Relaxed crystal structures

MgNiO(SO4) (C2/c), relaxed in r2SCAN+U:
{"group": "C2/c", "cell": {"a": 7.676, "b": 7.668, "c": 7.069, "beta": 122.2}, "sites": [["Ni", "4b", 0, 0.5, 0], ["Mg", "4c", 0.25, 0.25, 0], ["S", "4e", 0, 0.1265, 0.25], ["O", "8f", 0.1791, 0.0137, 0.3919], ["O", "8f", 0.0508, 0.2393, 0.1172], ["O", "4e", 0, 0.6251, 0.25]]}

NiMnTeO6 (P42nm), relaxed in r2SCAN+U:
{"group": "P4_2nm", "cell": {"a": 4.544, "c": 8.961}, "sites": [["Te", "2a", 0, 0, 0], ["Ni", "2a", 0, 0, 0.3327], ["Mn", "2a", 0, 0, 0.6637], ["O", "4c", 0.3011, 0.3011, 0.0054], ["O", "4c", 0.3129, 0.3129, 0.3304], ["O", "4c", 0.299, 0.299, 0.6597]]}

NiCrIO6 (P42nm), relaxed in r2SCAN+U:
{"group": "P4_2nm", "cell": {"a": 4.586, "c": 9.005}, "sites": [["I", "2a", 0, 0, 0], ["Ni", "2a", 0, 0, 0.3347], ["Cr", "2a", 0, 0, 0.6636], ["O", "4c", 0.2922, 0.2922, 0.0023], ["O", "4c", 0.3123, 0.3123, 0.3385], ["O", "4c", 0.3066, 0.3066, 0.6564]]}

NiFeIO6 (P42nm), relaxed in r2SCAN+U:
{"group": "P4_2nm", "cell": {"a": 4.621, "c": 9.042}, "sites": [["I", "2a", 0, 0, 0], ["Ni", "2a", 0, 0, 0.3351], ["Fe", "2a", 0, 0, 0.6628], ["O", "4c", 0.2895, 0.2895, 0.0026], ["O", "4c", 0.3117, 0.3117, 0.3415], ["O", "4c", 0.3077, 0.3077, 0.6556]]}

NiMnO(PO4) (C2/c), relaxed in r2SCAN+U:
{"group": "C2/c", "cell": {"a": 7.41, "b": 7.767, "c": 7.141, "beta": 122.67}, "sites": [["Ni", "4b", 0, 0.5, 0], ["Mn", "4c", 0.25, 0.25, 0], ["P", "4e", 0, 0.135, 0.25], ["O", "8f", 0.1887, 0.0196, 0.4093], ["O", "8f", 0.0747, 0.2564, 0.1335], ["O", "4e", 0, 0.6438, 0.25]]}
